Relaxed surfaces of NiSc4B6 (Cmmm)

Miller indices refer to the conventional cell with roughly a = 3.1 Å, b = 21.9 Å, c = 3.5 Å. A slab's termination, or an adsorbate's site, needn't be the most stable one. Unless it was free, the lattice is the bulk crystal's, which may come from another functional.

A (010) slab (6 B, 1 Ni and 4 Sc atoms), relaxed in r2SCAN with the first 4 atoms held:
11
Lattice="3.142 0 0 0 3.5012 0 0 0 24.5014" pbc="T T F"
B 1.571 0 10.721
Sc 0 1.751 11.63
B 1.571 0 12.539
B 0 0 13.442
Ni 0 0 7.746
Sc 1.571 1.751 8.879
B 0 0 9.859
Sc 1.571 1.751 14.358
B 0 0 15.263
B 1.571 0 16.139
Sc 0 1.751 17.001
